Relaxed structures: Im-3m Cs(110) on R-3m KLaO2(10-14)

5 cells of Cs(110) on 5 of KLaO2(10-14), with [1-1-3] along [04-4-1]; the film is strained by +3.9% and −0.3% in the plane and +0.0% along its normal. The learned potential PET-MAD placed the film on the substrate, for up to three pairs of terminations. DFT then relaxed up to 6 Å on each side of the interface, with the rest of the substrate held and the rest of the film rigid, and the same atoms of each slab alone.

The interface (Cs15K35La35O70), relaxed in r2SCAN+rVV10:
155
Lattice="-7.4066 7.5034 0 -11.1099 -7.5034 0 0 0 43.2" pbc="T T F"
K -14.809 -3.388 7.438
K -11.106 -3.388 7.438
K -7.402 -3.388 7.438
K -11.106 4.115 7.438
K -7.402 4.115 7.438
O -16.666 -1.194 7.533
O -12.963 -1.194 7.533
O -9.26 -1.194 7.533
O -5.557 -1.194 7.533
O -1.853 -1.194 7.533
La -11.111 -7.244 7.598
La -14.814 0.26 7.598
La -11.111 0.26 7.598
La -7.407 0.26 7.598
La -3.704 0.26 7.598
O -12.963 -5.577 7.784
O -9.259 -5.577 7.784
O -12.963 1.926 7.784
O -9.259 1.926 7.784
O -5.556 1.926 7.784
O -11.108 -6.957 9.933
O -14.811 0.546 9.933
O -11.108 0.546 9.933
O -7.405 0.546 9.933
O -3.701 0.546 9.933
La -12.965 -5.334 10.139
La -9.261 -5.334 10.139
La -12.965 2.17 10.139
La -9.261 2.17 10.139
La -5.558 2.17 10.139
K -16.663 -1.621 10.2
K -12.96 -1.621 10.2
K -9.257 -1.621 10.2
K -5.553 -1.621 10.2
K -9.257 5.883 10.2
O -11.111 -3.762 10.38
O -7.408 -3.762 10.38
O -11.111 3.742 10.38
O -7.408 3.742 10.38
O -3.704 3.742 10.38
O -12.962 -5.153 12.614
O -9.258 -5.153 12.614
O -12.962 2.35 12.614
O -9.258 2.35 12.614
O -5.555 2.35 12.614
K -11.11 -7.311 12.809
La -14.813 -3.559 12.809
La -11.11 -3.559 12.809
La -7.407 -3.559 12.809
K -14.813 0.192 12.809
K -11.11 0.192 12.809
K -7.407 0.192 12.809
K -3.703 0.192 12.809
La -11.11 3.944 12.809
La -7.407 3.944 12.809
O -12.962 -1.965 13.005
O -9.258 -1.965 13.005
O -5.555 -1.965 13.005
O -9.258 5.538 13.005
O -5.555 5.538 13.005
O -14.813 -3.326 15.249
O -11.11 -3.326 15.249
O -7.407 -3.326 15.249
O -11.11 4.178 15.249
O -7.407 4.178 15.249
K -12.962 -5.483 15.445
K -9.258 -5.483 15.445
La -16.665 -1.731 15.445
La -12.962 -1.731 15.445
La -9.258 -1.731 15.445
La -5.555 -1.732 15.445
K -12.962 2.02 15.445
K -9.258 2.02 15.445
K -5.555 2.02 15.445
La -9.258 5.772 15.445
O -14.813 -0.137 15.64
O -11.11 -0.137 15.64
O -7.407 -0.137 15.64
O -3.703 -0.137 15.64
O -7.407 7.366 15.64
O -16.665 -1.498 17.885
O -12.962 -1.498 17.885
O -9.258 -1.498 17.885
O -5.555 -1.498 17.885
O -9.258 6.005 17.885
La -11.11 -7.407 18.08
K -14.813 -3.655 18.08
K -11.11 -3.655 18.08
K -7.407 -3.655 18.08
La -14.813 0.096 18.08
La -11.11 0.096 18.08
La -7.407 0.096 18.08
La -3.703 0.096 18.08
K -11.11 3.848 18.08
K -7.407 3.848 18.08
O -9.258 -5.813 18.275
O -12.962 1.69 18.275
O -9.258 1.69 18.275
O -5.555 1.69 18.275
O -1.852 1.69 18.275
O -11.099 -7.171 20.526
O -14.816 0.323 20.53
O -11.116 0.317 20.526
O -7.409 0.323 20.523
O -3.699 0.321 20.523
La -12.956 -5.591 20.73
La -9.249 -5.603 20.744
K -16.67 -1.83 20.717
K -9.264 -1.842 20.674
K -5.546 -1.815 20.744
La -12.96 1.905 20.746
La -9.268 1.897 20.743
La -5.558 1.897 20.735
K -9.246 5.662 20.706
K -12.968 -1.814 20.755
O -11.113 -3.967 20.977
O -7.393 -3.959 20.971
O -11.11 3.544 20.99
O -7.413 3.516 20.976
O -3.702 3.549 20.98
O -12.96 -5.354 23.076
O -9.238 -5.352 23.122
O -9.283 2.126 23.116
O -5.548 2.117 23.089
O -12.96 2.169 23.089
La -11.09 -3.74 23.318
La -7.406 -3.707 23.306
O -9.261 -2.261 23.294
La -3.729 3.746 23.311
La -11.098 3.769 23.338
La -7.409 3.751 23.318
K -11.113 -0.06 23.435
K -7.475 -0.03 23.393
K -3.605 -0.022 23.369
O -9.236 5.246 23.394
O -5.576 5.232 23.403
K -7.397 7.467 23.394
K -14.835 -0.024 23.502
O -12.975 -2.288 23.629
O -5.537 -2.21 23.584
Cs -5.355 -1.228 26.486
Cs -13.179 -2.445 26.746
Cs -7.43 5.738 27.145
Cs -8.497 -4.92 27.631
Cs -10.072 1.398 27.577
Cs -12.285 -6.231 31.526
Cs -9.323 -1.729 31.526
Cs -14.507 -0.229 31.526
Cs -6.36 2.773 31.526
Cs -11.545 4.273 31.526
Cs -8.21 -4.732 35.875
Cs -13.395 -3.231 35.875
Cs -5.248 -0.23 35.875
Cs -10.432 1.271 35.875
Cs -7.47 5.773 35.875

The strained slab of Im-3m Cs(110) alone (Cs15), relaxed in r2SCAN+rVV10:
15
Lattice="-7.4066 7.5034 0 -11.1099 -7.5034 0 0 0 22.4" pbc="T T F"
Cs -8.152 -4.64 6.848
Cs -13.336 -3.139 6.848
Cs -5.189 -0.138 6.848
Cs -10.374 1.363 6.848
Cs -7.411 5.865 6.848
Cs -12.226 -6.141 11.203
Cs -9.263 -1.639 11.203
Cs -14.448 -0.138 11.203
Cs -6.3 2.864 11.203
Cs -11.485 4.364 11.203
Cs -8.151 -4.641 15.552
Cs -13.335 -3.141 15.552
Cs -5.188 -0.139 15.552
Cs -10.373 1.362 15.552
Cs -7.41 5.864 15.552
